Relaxed point defects in AgMgCl3 (R-3)

Each is one defect in a periodic cell, named by the atoms that it adds and removes. Nearby atoms may have rearranged, and its site needn't be the most stable one. Unless it was free, the lattice is the bulk crystal's, which may come from another functional.

One Cl vacancy (Ag10Cl29Mg10, charge +1), relaxed in r2SCAN:
49
Lattice="0 -7.5307 -6.06 9.7827 -5.648 0 -3.2609 -9.4134 6.06" pbc="T T T"
Cl 1.324 -9.796 -4.975
Cl 7.387 -13.126 -4.594
Cl 4.527 -11.118 -4.633
Ag 0.104 -7.701 -3.966
Ag 3.179 -13.133 -3.625
Ag 3.435 -6.029 -2.626
Ag 6.509 -11.261 -2.452
Ag -0.054 -11.245 -1.63
Cl 2.106 -14.771 -1.501
Cl -1.281 -13.432 -1.451
Cl 2.453 -11.292 -1.489
Cl -1.277 -9.07 -1.466
Cl 1.908 -7.74 -1.522
Cl 5.674 -17.004 -1.388
Cl 5.273 -13.321 -1.426
Cl 8.936 -11.232 -1.432
Cl 5.326 -9.138 -1.418
Cl 5.662 -5.679 -1.396
Cl 8.55 -7.709 -1.302
Mg 0.047 -15.075 -0.142
Mg 6.445 -15.039 -0.053
Mg 3.239 -9.342 -0.076
Mg 6.506 -18.87 0.083
Mg 0.261 -18.693 0.139
Mg 3.29 -13.152 0.056
Mg 6.44 -7.498 0.148
Mg -0.072 -7.446 0.056
Mg -0.329 -3.846 0.175
Cl 1.162 -16.832 1.343
Cl 4.457 -19.1 1.442
Cl 4.482 -14.83 1.439
Cl 1.202 -13.446 1.428
Ag -0.005 -11.257 1.396
Cl 3.993 -11.199 1.446
Cl 1.228 -9.096 1.426
Cl 4.351 -7.699 1.431
Cl -1.919 -14.902 1.48
Cl 7.669 -13.433 1.47
Cl -2.514 -11.282 1.518
Cl 0.752 -5.592 1.471
Cl 7.616 -9.136 1.627
Ag 6.411 -11.346 2.352
Ag 3.555 -16.951 2.628
Ag 6.624 -15.069 3.749
Ag 3.232 -9.454 3.772
Cl 1.982 -11.611 4.55
Cl 5.363 -12.981 4.634
Cl -0.718 -9.521 4.62
Mg 3.283 -13.184 5.987

One Ag vacancy (Ag9Cl30Mg10, charge -1), loosely relaxed in r2SCAN:
49
Lattice="0 -7.5307 -6.06 9.7827 -5.648 0 -3.2609 -9.4134 6.06" pbc="T T T"
Mg 3.213 -9.413 -5.965
Cl 7.396 -13.118 -4.686
Cl 1.125 -9.598 -4.683
Cl 4.489 -11.098 -4.63
Ag 3.273 -13.179 -3.621
Ag 6.642 -11.373 -2.579
Ag 0.057 -11.129 -2.583
Ag 3.097 -5.715 -2.597
Cl -1.213 -13.268 -1.454
Cl 5.58 -5.711 -1.468
Cl 2.105 -3.54 -1.462
Cl 5.658 -16.992 -1.4
Cl 2.09 -14.826 -1.436
Cl 5.294 -13.349 -1.409
Cl 2.434 -11.349 -1.419
Cl 8.952 -11.311 -1.376
Cl -1.195 -9.199 -1.361
Cl 5.402 -9.245 -1.389
Cl 2.049 -7.752 -1.374
Cl 8.52 -7.707 -1.447
Mg -0.034 -15.013 -0.09
Mg 3.283 -9.418 -0.066
Mg 0.019 -3.753 -0.061
Mg 6.529 -15.061 -0.048
Mg 0.008 -7.539 0.039
Mg 6.554 -18.853 0.088
Mg 3.279 -13.177 0.069
Mg 6.517 -7.486 0.082
Cl 4.416 -19.045 1.397
Cl 0.872 -16.886 1.393
Cl -2.025 -14.926 1.362
Cl 4.491 -14.885 1.426
Cl 1.195 -13.387 1.406
Cl 4.13 -11.26 1.445
Cl 7.763 -9.195 1.435
Cl 7.7 -13.414 1.476
Cl -2.453 -11.258 1.47
Cl 1.25 -9.255 1.455
Cl 4.448 -7.782 1.466
Cl 0.856 -5.627 1.453
Ag 3.252 -16.965 2.518
Ag -0.019 -11.316 2.464
Ag 6.572 -11.27 2.473
Ag 3.243 -9.43 3.611
Ag 6.532 -15.051 3.661
Cl 5.337 -12.929 4.599
Cl 2.011 -11.499 4.647
Cl -0.812 -9.443 4.6
Mg 3.249 -13.231 5.977

One Mg vacancy (Ag10Cl30Mg9, charge -2), relaxed in r2SCAN:
49
Lattice="0 -7.5307 -6.06 9.7827 -5.648 0 -3.2609 -9.4134 6.06" pbc="T T T"
Mg 6.488 -11.284 -5.94
Mg 3.266 -9.38 -5.899
Cl 7.422 -13.131 -4.57
Cl 1.114 -9.446 -4.63
Cl 4.396 -11.173 -4.548
Ag -0.029 -7.56 -3.047
Ag 3.207 -5.539 -2.509
Ag 0.098 -11.433 -2.39
Ag 6.544 -11.354 -1.57
Cl 5.286 -13.484 -1.38
Cl -1.331 -13.439 -1.364
Cl 8.993 -11.17 -1.429
Cl -1.234 -9.449 -1.415
Cl 5.368 -9.11 -1.407
Cl 8.554 -7.606 -1.407
Cl 5.633 -5.625 -1.36
Cl 5.55 -17.045 -1.34
Cl 2.033 -14.758 -1.34
Cl 2.489 -11.252 -1.319
Cl 2.175 -7.629 -1.31
Cl 2.077 -3.495 -1.313
Mg 6.49 -15.192 -0.005
Mg -0.02 -15.056 -0.007
Mg -0.003 -3.694 0.014
Mg 6.443 -18.92 0.096
Mg 3.251 -13.178 0.088
Mg 3.291 -9.344 0.059
Mg 6.553 -7.413 0.089
Ag -0.029 -10.983 0.57
Ag 3.007 -5.749 0.595
Ag 6.85 -11.468 1.443
Cl 4.272 -11.299 1.421
Cl 7.702 -9.128 1.428
Cl 0.875 -16.857 1.537
Cl -2.051 -14.972 1.469
Cl 4.421 -14.893 1.464
Cl 1.105 -13.277 1.451
Cl -2.458 -11.42 1.473
Cl 4.532 -7.688 1.482
Cl 4.448 -19.118 1.575
Cl 7.685 -13.747 1.576
Cl 0.712 -5.383 1.625
Cl 1.488 -9.262 1.659
Ag 3.309 -16.998 2.459
Ag 6.625 -14.953 3.727
Ag 3.165 -9.402 3.704
Cl 5.245 -12.984 4.728
Cl -0.753 -9.448 4.722
Cl 2.046 -11.491 4.835

One Mg vacancy (Ag10Cl30Mg9, charge -1, atomic moments summing to 0.9 μB), relaxed in r2SCAN:
49
Lattice="0 -7.5307 -6.06 9.7827 -5.648 0 -3.2609 -9.4134 6.06" pbc="T T T"
Mg 6.495 -11.28 -5.928
Mg 3.259 -9.366 -5.903
Cl 4.363 -11.194 -4.554
Cl 1.099 -9.437 -4.599
Cl 7.405 -13.144 -4.531
Ag -0.045 -7.522 -3.06
Ag 3.228 -5.498 -2.614
Ag 0.025 -11.448 -2.526
Ag 6.53 -11.324 -1.584
Cl 5.31 -13.482 -1.364
Cl -1.312 -13.401 -1.365
Cl 8.987 -11.21 -1.386
Cl -1.111 -9.476 -1.361
Cl 5.347 -9.099 -1.387
Cl 8.539 -7.608 -1.388
Cl 5.536 -17.026 -1.326
Cl 2.055 -14.794 -1.328
Cl 2.421 -11.241 -1.31
Cl 5.599 -5.625 -1.315
Cl 2.079 -3.49 -1.32
Cl 2.176 -7.537 -1.23
Mg 6.47 -15.182 0.037
Mg -0.019 -15.074 -0.03
Mg 0.004 -3.688 -0.01
Mg 6.416 -18.919 0.11
Mg 3.261 -13.182 0.073
Mg 3.286 -9.351 0.063
Mg 6.552 -7.427 0.123
Ag -0.033 -11.027 0.522
Ag 3.095 -5.729 0.455
Cl 1.084 -13.258 1.443
Ag 6.824 -11.497 1.423
Cl 4.262 -11.299 1.413
Cl -2.062 -14.983 1.454
Cl 4.418 -14.875 1.5
Cl -2.457 -11.422 1.477
Cl 7.727 -9.165 1.45
Cl 4.512 -7.713 1.53
Cl 4.438 -19.129 1.606
Cl 0.864 -16.851 1.551
Cl 7.71 -13.753 1.584
Cl 0.834 -5.362 1.627
Cl 1.474 -9.323 1.692
Ag 3.304 -16.995 2.451
Ag 3.211 -9.417 3.62
Ag 6.604 -14.968 3.7
Cl 5.248 -12.988 4.737
Cl -0.778 -9.449 4.717
Cl 2.068 -11.454 4.857

One Mg vacancy (Ag10Cl30Mg9, charge -3, atomic moments summing to 0.6 μB), relaxed in r2SCAN:
49
Lattice="0 -7.5307 -6.06 9.7827 -5.648 0 -3.2609 -9.4134 6.06" pbc="T T T"
Mg 6.48 -11.274 -5.937
Mg 3.279 -9.369 -5.921
Cl 1.142 -9.412 -4.659
Cl 7.398 -13.108 -4.567
Cl 4.383 -11.17 -4.581
Ag -0.072 -7.574 -3.032
Ag 3.175 -5.568 -2.444
Ag 0.13 -11.422 -2.285
Ag 6.592 -11.416 -1.483
Cl -0.679 -5.446 -1.479
Cl 5.221 -13.579 -1.408
Cl -1.363 -13.491 -1.395
Cl 2.613 -11.275 -1.368
Cl -1.321 -9.376 -1.44
Cl 5.39 -9.068 -1.408
Cl 8.564 -7.582 -1.392
Cl 5.645 -5.61 -1.359
Cl 5.551 -17.072 -1.326
Cl 2.005 -14.757 -1.33
Cl 2.158 -7.719 -1.341
Cl 2.085 -3.437 -1.35
Mg 6.474 -15.186 0.008
Mg -0.033 -15.046 0.003
Mg 0.016 -3.671 0.034
Mg 6.446 -18.933 0.092
Mg 3.253 -13.183 0.092
Mg 3.309 -9.387 0.063
Mg 6.562 -7.417 0.104
Ag -0.04 -10.96 0.516
Ag 2.984 -5.775 0.511
Ag 6.84 -11.448 1.309
Cl 0.869 -16.86 1.528
Cl -2.056 -14.982 1.464
Cl 4.402 -14.914 1.474
Cl 1.097 -13.301 1.464
Cl -2.482 -11.442 1.479
Cl 4.198 -11.323 1.497
Cl 7.756 -9.059 1.479
Cl 4.525 -7.693 1.474
Cl 4.438 -19.103 1.562
Cl 7.67 -13.781 1.619
Cl 1.488 -9.25 1.656
Cl 0.748 -5.337 1.654
Ag 3.286 -17 2.514
Ag 6.641 -14.964 3.735
Ag 3.182 -9.373 3.69
Cl 5.235 -13.002 4.743
Cl -0.723 -9.435 4.709
Cl 2.06 -11.482 4.823

One interstitial Cl atom (Ag10Cl31Mg10, charge +1), relaxed in r2SCAN:
51
Lattice="0 -7.5307 -6.06 9.7827 -5.648 0 -3.2609 -9.4134 6.06" pbc="T T T"
Cl 1.33 -9.757 -4.796
Cl 4.537 -11.069 -4.639
Cl 7.344 -13.09 -4.519
Ag 0.056 -7.629 -4.243
Ag 3.118 -13.069 -3.666
Ag 6.324 -11.24 -2.48
Ag 3.609 -6.336 -2.458
Cl 1.146 -4.389 -1.72
Ag 0.014 -11.218 -1.551
Cl 2.142 -14.762 -1.532
Cl -1.269 -13.367 -1.491
Cl 2.507 -11.291 -1.495
Cl 1.824 -7.8 -1.485
Cl 5.672 -16.978 -1.359
Cl 5.299 -13.357 -1.393
Cl -1.287 -9.117 -1.377
Cl 5.31 -9.053 -1.415
Cl 5.773 -5.611 -1.385
Cl 8.636 -11.3 -1.257
Cl 8.518 -7.677 -1.239
Mg 0.075 -15.033 -0.206
Mg 3.228 -9.34 -0.076
Mg 3.329 -20.659 -0.019
Mg 6.448 -15.058 0.009
Mg 3.321 -13.158 0.039
Mg 6.525 -18.84 0.062
Mg 0.186 -18.672 0.109
Mg -0.112 -7.509 0.132
Mg 6.459 -7.452 0.175
Mg -0.293 -3.781 0.264
Cl 1.095 -16.807 1.326
Cl -1.919 -14.922 1.298
Cl 1.236 -13.408 1.311
Cl 4.068 -11.175 1.409
Cl 4.323 -7.636 1.402
Cl 4.511 -19.094 1.501
Cl 4.479 -14.814 1.474
Cl 7.657 -13.478 1.544
Cl -2.526 -11.292 1.538
Ag -0.037 -11.267 1.493
Cl 1.244 -9.139 1.462
Cl 0.661 -5.63 1.536
Cl 7.593 -9.089 1.662
Ag 6.478 -11.332 2.388
Ag 3.506 -16.947 2.563
Ag 3.336 -9.35 3.561
Ag 6.595 -15.068 3.832
Cl -0.268 -12.811 4.252
Cl 5.368 -12.937 4.635
Cl -0.73 -9.461 4.6
Cl 2.166 -11.414 4.661

One interstitial Cl atom (Ag10Cl31Mg10, charge -1), loosely relaxed in r2SCAN:
51
Lattice="0 -7.5307 -6.06 9.7827 -5.648 0 -3.2609 -9.4134 6.06" pbc="T T T"
Mg 3.284 -9.375 -5.961
Cl 1.192 -9.712 -4.672
Cl 7.322 -13.022 -4.622
Cl 4.489 -11.06 -4.597
Ag 0.081 -7.606 -3.882
Ag 3.284 -13.121 -3.536
Ag 6.831 -11.312 -2.472
Ag -0.009 -11.079 -2.297
Ag 3.095 -5.669 -2.232
Cl -0.103 -5.657 -2.085
Cl -1.233 -13.3 -1.614
Cl 5.595 -16.983 -1.469
Cl 2.069 -14.805 -1.506
Cl 2.157 -3.408 -1.464
Cl 5.232 -13.388 -1.387
Cl 2.419 -11.356 -1.442
Cl 5.362 -9.178 -1.37
Cl 2.06 -7.885 -1.432
Cl 8.476 -7.787 -1.392
Cl 5.614 -5.676 -1.387
Cl -1.305 -9.038 -1.309
Mg 0.037 -15.011 -0.155
Mg 6.476 -18.851 -0.076
Mg -0.138 -7.336 -0.054
Cl 7.62 -11.341 0.049
Mg 3.252 -9.45 -0.024
Mg -0.251 -3.92 -0.046
Mg 6.417 -15.121 0.052
Mg 3.241 -13.203 0.087
Mg 6.467 -7.486 0.151
Cl -2.01 -14.902 1.102
Cl 0.904 -5.602 1.327
Cl 4.404 -19.024 1.397
Cl 4.333 -14.988 1.414
Cl 1.122 -13.353 1.363
Cl -2.486 -11.431 1.361
Cl 4.095 -11.275 1.445
Cl 1.19 -9.23 1.411
Cl 0.784 -16.838 1.473
Cl 4.379 -7.733 1.46
Cl 7.58 -13.867 1.824
Cl 7.821 -8.768 1.76
Ag -0.103 -11.253 2.446
Ag 6.611 -11.283 2.464
Ag 3.134 -17.038 2.554
Ag 3.188 -9.414 3.498
Ag 6.518 -15.166 3.835
Cl 5.254 -12.962 4.578
Cl -0.748 -9.455 4.638
Cl 2.041 -11.442 4.667
Mg 3.214 -13.13 5.994

One interstitial Ag atom (Ag11Cl30Mg10, charge +1), relaxed in r2SCAN:
51
Lattice="0 -7.5307 -6.06 9.7827 -5.648 0 -3.2609 -9.4134 6.06" pbc="T T T"
Mg 3.213 -9.366 -5.992
Cl 7.259 -13.099 -4.602
Cl 4.451 -11.08 -4.608
Cl 1.187 -9.645 -4.586
Ag -0.08 -7.541 -3.849
Ag 3.318 -13.175 -3.225
Ag 3.205 -5.612 -2.812
Ag 6.59 -11.231 -2.387
Ag -0.048 -11.233 -2.165
Cl -1.291 -13.369 -1.489
Cl -1.214 -9.084 -1.456
Cl 5.668 -16.917 -1.423
Cl 2.125 -14.834 -1.372
Cl 2.407 -11.315 -1.374
Cl 8.983 -11.295 -1.407
Cl 5.335 -9.156 -1.416
Cl 2.043 -7.684 -1.438
Cl 8.52 -7.681 -1.408
Cl 5.62 -5.661 -1.43
Cl 2.045 -3.528 -1.433
Cl 5.302 -13.262 -1.311
Mg -0.03 -15.033 -0.156
Mg 6.474 -18.774 0.045
Mg 6.525 -15.038 -0.026
Mg 3.271 -9.393 -0.047
Ag 3.225 -5.609 0.012
Mg -0.047 -3.729 -0.02
Mg -0.026 -7.502 0.072
Mg 6.534 -7.53 0.081
Mg 3.271 -13.143 0.185
Cl 0.855 -16.863 1.379
Cl -2.063 -14.872 1.36
Cl 1.105 -13.338 1.39
Cl -2.447 -11.257 1.443
Cl 1.26 -9.156 1.425
Cl 4.409 -19.051 1.459
Cl 4.503 -14.835 1.505
Cl 7.719 -13.415 1.475
Cl 4.074 -11.191 1.509
Cl 7.767 -9.17 1.484
Cl 4.436 -7.71 1.46
Cl 0.87 -5.59 1.476
Ag 3.268 -16.935 2.403
Ag 6.535 -11.283 2.353
Ag -0.027 -11.184 2.395
Ag 6.476 -14.999 3.684
Ag 3.242 -9.465 3.697
Cl 5.29 -12.887 4.623
Cl 1.948 -11.501 4.636
Cl -0.86 -9.449 4.592
Mg 3.246 -13.13 5.994

One interstitial Ag atom (Ag11Cl30Mg10, charge +2, atomic moments summing to 0.9 μB), relaxed in r2SCAN:
51
Lattice="0 -7.5307 -6.06 9.7827 -5.648 0 -3.2609 -9.4134 6.06" pbc="T T T"
Mg 3.244 -9.357 -5.959
Cl 7.254 -13.092 -4.594
Cl 4.466 -11.077 -4.586
Cl 1.194 -9.651 -4.62
Ag -0.085 -7.56 -3.826
Ag 3.308 -13.086 -3.155
Ag 3.164 -5.71 -2.879
Ag 6.6 -11.233 -2.44
Ag -0.089 -11.214 -2.244
Cl -1.286 -13.368 -1.514
Cl -1.229 -9.074 -1.48
Cl 2.025 -7.704 -1.463
Cl 5.646 -16.918 -1.427
Cl 2.161 -14.874 -1.379
Cl 2.356 -11.336 -1.362
Cl 8.977 -11.287 -1.416
Cl 5.347 -9.167 -1.374
Cl 8.54 -7.652 -1.394
Cl 5.579 -5.669 -1.43
Cl 2.137 -3.618 -1.429
Cl 5.303 -13.211 -1.262
Mg -0.019 -15.032 -0.189
Mg 3.243 -9.398 -0.074
Mg 6.481 -18.765 0.049
Mg 6.524 -15.045 -0.042
Ag 3.231 -5.615 0.009
Mg -0.051 -3.729 -0.037
Mg -0.045 -7.505 0.057
Mg 6.545 -7.523 0.104
Mg 3.254 -13.151 0.228
Cl -2.071 -14.91 1.315
Cl 0.911 -16.843 1.368
Cl 1.076 -13.314 1.396
Cl -2.41 -11.251 1.433
Cl 1.222 -9.198 1.398
Cl 4.349 -7.613 1.446
Cl 4.402 -19.024 1.471
Cl 4.498 -14.858 1.513
Cl 7.709 -13.401 1.459
Cl 4.089 -11.145 1.526
Cl 7.767 -9.178 1.484
Cl 0.91 -5.597 1.453
Ag 6.546 -11.29 2.427
Ag -0.016 -11.18 2.517
Ag 3.302 -16.94 2.56
Ag 6.48 -14.973 3.581
Ag 3.238 -9.481 3.587
Cl 5.301 -12.904 4.648
Cl -0.875 -9.491 4.583
Cl 1.98 -11.469 4.663
Mg 3.263 -13.124 6.004

One interstitial Mg atom (Ag10Cl30Mg11, charge +2), relaxed in r2SCAN:
51
Lattice="0 -7.5307 -6.06 9.7827 -5.648 0 -3.2609 -9.4134 6.06" pbc="T T T"
Mg 3.236 -9.399 -6.039
Cl 7.435 -13.188 -4.751
Cl 4.434 -11.245 -4.837
Cl 1.155 -9.735 -4.591
Ag 3.145 -13.224 -3.702
Ag 0.066 -7.574 -3.724
Ag 6.456 -11.296 -3.078
Ag 3.25 -5.598 -2.459
Ag 0.129 -11.256 -2.352
Cl 2.125 -14.729 -1.473
Cl 2.003 -7.697 -1.457
Cl 5.697 -5.793 -1.544
Cl 2.036 -3.506 -1.466
Cl 5.469 -13.141 -1.361
Cl 2.522 -11.314 -1.396
Cl 8.664 -11.331 -1.374
Cl 5.443 -9.428 -1.359
Cl -1.168 -9.185 -1.412
Cl 8.489 -7.814 -1.412
Cl 5.624 -16.931 -1.31
Cl -1.164 -13.234 -1.239
Mg 3.232 -9.357 -0.069
Mg 0.024 -3.767 -0.087
Mg 0.04 -15.068 -0.025
Mg 6.572 -15.053 -0.037
Mg 6.53 -11.293 -0.003
Mg 6.494 -7.533 0.035
Mg 3.261 -13.167 0.084
Mg 0.052 -7.576 0.057
Mg 6.557 -18.781 0.248
Cl 4.353 -18.971 1.332
Cl 0.848 -16.955 1.427
Cl 4.574 -14.772 1.413
Cl 7.624 -13.153 1.351
Cl 4.395 -11.253 1.375
Cl 7.596 -9.446 1.352
Cl 1.283 -9.234 1.447
Cl 4.45 -7.753 1.407
Cl 0.758 -5.622 1.387
Cl -1.996 -14.849 1.527
Cl 1.244 -13.429 1.455
Cl -2.415 -11.149 1.538
Ag 3.285 -16.802 2.315
Ag 0.037 -11.333 2.452
Ag 6.582 -11.29 3.071
Ag 6.523 -15.199 3.744
Ag 3.21 -9.363 3.724
Cl 2.016 -11.502 4.529
Cl -0.822 -9.395 4.623
Cl 5.448 -13.035 4.728
Mg 3.242 -13.222 5.806

Cl in place of one Mg atom (Ag10Cl31Mg9, charge +1), loosely relaxed in r2SCAN:
50
Lattice="0 -7.5307 -6.06 9.7827 -5.648 0 -3.2609 -9.4134 6.06" pbc="T T T"
Mg 3.18 -9.37 -5.887
Cl 7.348 -13.111 -4.718
Cl 4.458 -11.125 -4.565
Cl 1 -9.342 -4.649
Ag 3.291 -13.325 -3.56
Ag -0.1 -7.355 -3.256
Ag 0.001 -11.233 -2.651
Ag 6.326 -11.064 -2.622
Ag 3.191 -5.721 -2.516
Cl 8.374 -15.015 -1.938
Cl 8.711 -11.12 -1.764
Cl 5.642 -17.042 -1.495
Cl 5.294 -13.302 -1.488
Cl 5.195 -9.074 -1.457
Cl 8.49 -7.644 -1.535
Cl 5.591 -5.667 -1.472
Cl 2.177 -14.88 -1.382
Cl -1.233 -13.357 -1.425
Cl 2.077 -3.542 -1.366
Cl 2.326 -11.298 -1.262
Cl 1.999 -7.628 -1.057
Mg 6.549 -15.077 -0.276
Mg -0.086 -3.725 -0.196
Mg 0.056 -15.08 -0.078
Mg 6.502 -7.489 0.016
Mg 6.514 -18.875 0.091
Mg 3.312 -13.182 0.086
Mg 3.316 -9.516 0.11
Cl 0.057 -7.69 0.231
Cl 7.677 -9.354 1.191
Cl 4.383 -18.974 1.317
Cl 7.845 -13.484 1.325
Cl -2.363 -11.245 1.295
Cl -2.02 -14.929 1.448
Cl 4.66 -14.863 1.38
Cl 1.204 -13.443 1.434
Cl 4.407 -11.367 1.401
Cl 0.844 -16.896 1.498
Cl 4.511 -7.813 1.504
Cl 0.967 -5.127 1.64
Cl 1.605 -9.615 1.903
Ag 3.304 -16.847 2.426
Ag -0.098 -11.442 2.55
Ag 6.735 -11.425 2.57
Ag 6.559 -15.04 3.503
Ag 3.363 -9.578 3.634
Cl 5.37 -12.987 4.622
Cl 1.973 -11.491 4.745
Cl -0.854 -9.445 4.65
Mg 3.239 -13.198 5.961

Cl in place of one Mg atom (Ag10Cl31Mg9, charge +3), loosely relaxed in r2SCAN:
50
Lattice="0 -7.5307 -6.06 9.7827 -5.648 0 -3.2609 -9.4134 6.06" pbc="T T T"
Mg 3.187 -9.4 -5.858
Cl 7.373 -13.119 -4.737
Cl 4.485 -11.161 -4.553
Cl 0.982 -9.408 -4.563
Ag 3.42 -13.321 -3.35
Ag -0.082 -7.366 -3.326
Ag -0.103 -11.252 -2.787
Ag 6.468 -10.986 -2.801
Ag 3.25 -5.72 -2.578
Cl 8.382 -15.057 -1.975
Cl 8.641 -11.331 -1.661
Cl 5.521 -17.047 -1.467
Cl -1.236 -13.314 -1.491
Cl 5.267 -13.177 -1.454
Cl 8.535 -7.717 -1.523
Cl 5.642 -5.713 -1.53
Cl 5.281 -9.147 -1.422
Cl 2.206 -14.92 -1.321
Cl 2.108 -3.611 -1.311
Cl 2.251 -11.25 -1.196
Cl 2.015 -7.531 -1.091
Mg 6.518 -15.105 -0.288
Mg -0.056 -3.779 -0.246
Mg 0.015 -15.102 -0.105
Mg 3.316 -9.428 0.03
Mg 6.552 -7.52 0.015
Mg 6.513 -18.847 0.098
Mg 3.238 -13.112 0.152
Cl 0.063 -7.686 0.197
Cl 7.76 -9.491 1.211
Cl 4.356 -18.958 1.341
Cl 7.856 -13.503 1.31
Cl -2.319 -11.235 1.261
Cl -2.055 -14.937 1.41
Cl 4.662 -14.789 1.391
Cl 1.104 -13.396 1.421
Cl 0.82 -16.896 1.487
Cl 4.531 -7.768 1.478
Cl 4.268 -11.26 1.551
Cl 1.169 -5.142 1.814
Cl 1.532 -9.359 1.883
Ag 3.299 -16.777 2.407
Ag 6.641 -11.538 2.582
Ag -0.033 -11.38 2.664
Ag 6.524 -15.081 3.421
Ag 3.298 -9.561 3.518
Cl 5.406 -12.996 4.642
Cl -0.919 -9.504 4.644
Cl 1.964 -11.476 4.735
Mg 3.25 -13.238 5.888

Cl in place of one Mg atom (Ag10Cl31Mg9, charge -1), relaxed in r2SCAN:
50
Lattice="0 -7.5307 -6.06 9.7827 -5.648 0 -3.2609 -9.4134 6.06" pbc="T T T"
Mg 6.465 -11.245 -5.971
Mg 3.283 -9.359 -5.955
Cl 1.173 -9.556 -4.67
Cl 7.272 -13.102 -4.495
Cl 4.426 -11.057 -4.526
Ag -0.075 -7.43 -3.776
Ag 0.441 -11.902 -2.496
Ag 3.256 -5.513 -2.532
Cl 9.043 -11.012 -1.713
Cl 8.12 -15.463 -1.587
Ag 6.653 -11.433 -1.577
Cl 2.015 -14.639 -1.353
Cl -1.355 -13.387 -1.387
Cl 8.557 -7.496 -1.383
Cl 2.132 -3.427 -1.435
Cl 5.513 -16.995 -1.307
Cl 5.235 -13.435 -1.29
Cl 5.396 -9.16 -1.335
Cl 0.123 -8.668 -1.35
Cl 5.59 -5.643 -1.29
Cl 2.5 -11.196 -1.228
Cl 2.331 -7.54 -1.186
Mg 0.029 -3.69 -0.147
Mg -0.014 -15.006 -0.043
Mg 6.416 -18.866 0.086
Mg 6.568 -7.449 0.112
Mg 6.297 -15.156 0.162
Mg 3.23 -13.108 0.168
Mg 3.363 -9.38 0.182
Ag 3.194 -5.702 0.973
Cl 0.726 -5.517 1.33
Cl -2 -14.845 1.448
Ag 6.829 -11.447 1.418
Cl 7.794 -9.167 1.357
Cl 4.389 -19.036 1.487
Cl 0.861 -16.826 1.484
Cl 7.719 -13.726 1.473
Cl 1.107 -13.288 1.502
Cl 4.268 -11.297 1.545
Cl 7.215 -17.031 1.556
Cl 4.32 -14.866 1.565
Cl 4.607 -7.749 1.59
Cl 1.52 -9.168 1.736
Ag -0.107 -11.012 1.986
Ag 3.239 -17.019 2.615
Ag 6.631 -14.871 3.689
Ag 3.133 -9.326 3.83
Cl 2.023 -11.504 4.733
Cl -0.746 -9.406 4.67
Cl 5.249 -12.974 4.752

Cl in place of one Mg atom (Ag10Cl31Mg9, charge -3), loosely relaxed in r2SCAN:
50
Lattice="0 -7.5307 -6.06 9.7827 -5.648 0 -3.2609 -9.4134 6.06" pbc="T T T"
Mg 3.249 -9.38 -5.985
Mg 6.481 -11.323 -5.947
Cl 7.523 -13.159 -4.754
Cl 1.058 -9.375 -4.787
Cl 4.348 -11.181 -4.606
Ag 0.005 -8.055 -2.658
Ag 3.231 -5.492 -2.598
Cl 7.718 -15.543 -2.484
Ag 0.124 -11.113 -2.342
Ag 3.129 -16.848 -2.023
Cl -0.597 -5.573 -1.718
Cl 5.359 -9.117 -1.577
Cl 8.625 -7.626 -1.535
Cl 1.979 -14.6 -1.428
Cl 5.364 -13.419 -1.438
Cl 5.652 -5.624 -1.43
Cl 2.105 -3.47 -1.397
Ag 6.729 -11.324 -1.263
Cl 2.459 -11.165 -1.341
Cl 5.421 -17.153 -1.158
Cl -1.279 -13.28 -1.247
Cl 2.376 -7.54 -1.243
Mg -0.019 -15.033 -0.057
Mg 6.906 -14.921 -0.115
Cl -0.501 -8.719 -0.085
Mg 0.045 -3.813 -0.141
Mg 3.341 -13.159 0.02
Mg 6.634 -7.439 -0.047
Mg 3.442 -9.334 0.074
Mg 6.451 -18.921 0.266
Ag 0.165 -11.024 0.804
Cl 7.592 -9.537 0.836
Ag 3.022 -5.885 0.933
Cl 4.387 -11.308 1.229
Cl 4.335 -14.979 1.278
Cl 0.871 -16.87 1.406
Cl -1.994 -14.988 1.443
Cl 1.166 -13.288 1.444
Cl -2.429 -11.271 1.451
Cl 4.749 -7.712 1.465
Cl 4.401 -19.144 1.6
Cl 0.72 -5.277 1.66
Cl 7.127 -13.266 1.794
Cl 1.849 -9.277 1.877
Ag 3.299 -16.971 2.454
Ag 6.543 -10.919 2.847
Ag 6.62 -14.973 3.659
Cl -0.715 -9.395 4.618
Cl 5.29 -12.976 4.812
Cl 2.036 -11.565 4.788

Cl in place of one Mg atom (Ag10Cl31Mg9, charge -2, atomic moments summing to 0.9 μB), loosely relaxed in r2SCAN:
50
Lattice="0 -7.5307 -6.06 9.7827 -5.648 0 -3.2609 -9.4134 6.06" pbc="T T T"
Mg 3.293 -9.382 -6.012
Mg 6.499 -11.316 -5.93
Cl 1.141 -9.346 -4.847
Cl 7.332 -13.194 -4.548
Cl 4.43 -11.076 -4.517
Cl 7.734 -9.877 -4.344
Ag -0.141 -7.323 -3.47
Ag 3.416 -5.42 -2.644
Ag 0.057 -11.237 -2.245
Cl 7.604 -15.606 -1.793
Ag 6.67 -11.383 -1.49
Cl 0.33 -8.771 -1.453
Cl 8.564 -7.619 -1.492
Cl -1.37 -13.386 -1.383
Cl 5.384 -9.154 -1.41
Cl -0.673 -5.544 -1.377
Cl 2.13 -3.503 -1.385
Cl 2.058 -14.648 -1.314
Cl 5.705 -5.65 -1.322
Cl 5.217 -13.391 -1.249
Cl 2.557 -11.221 -1.234
Cl 2.586 -7.216 -0.991
Cl 5.016 -17.128 -0.872
Mg 0.002 -15.017 -0.085
Mg 6.583 -7.487 0.039
Mg 0.091 -3.69 -0.036
Mg 6.405 -18.923 0.134
Mg 6.246 -15.22 0.136
Mg 3.391 -9.309 0.125
Mg 3.246 -13.089 0.194
Ag -0.121 -10.866 0.713
Ag 3.169 -5.763 1.161
Cl 7.759 -9.229 1.257
Cl -1.984 -14.923 1.426
Cl 1.06 -13.195 1.443
Cl 0.908 -16.84 1.457
Cl 7.705 -13.808 1.48
Ag 6.841 -11.527 1.506
Cl -2.491 -11.441 1.519
Cl 4.275 -11.253 1.562
Cl 1.493 -9.147 1.622
Cl 4.697 -7.805 1.648
Cl 4.332 -14.781 1.672
Cl 0.784 -5.211 1.782
Ag 3.349 -17.089 2.315
Ag 2.957 -9.377 3.695
Ag 6.697 -14.977 3.785
Cl -0.63 -9.402 4.586
Cl 5.294 -13.022 4.776
Cl 2.055 -11.601 4.767
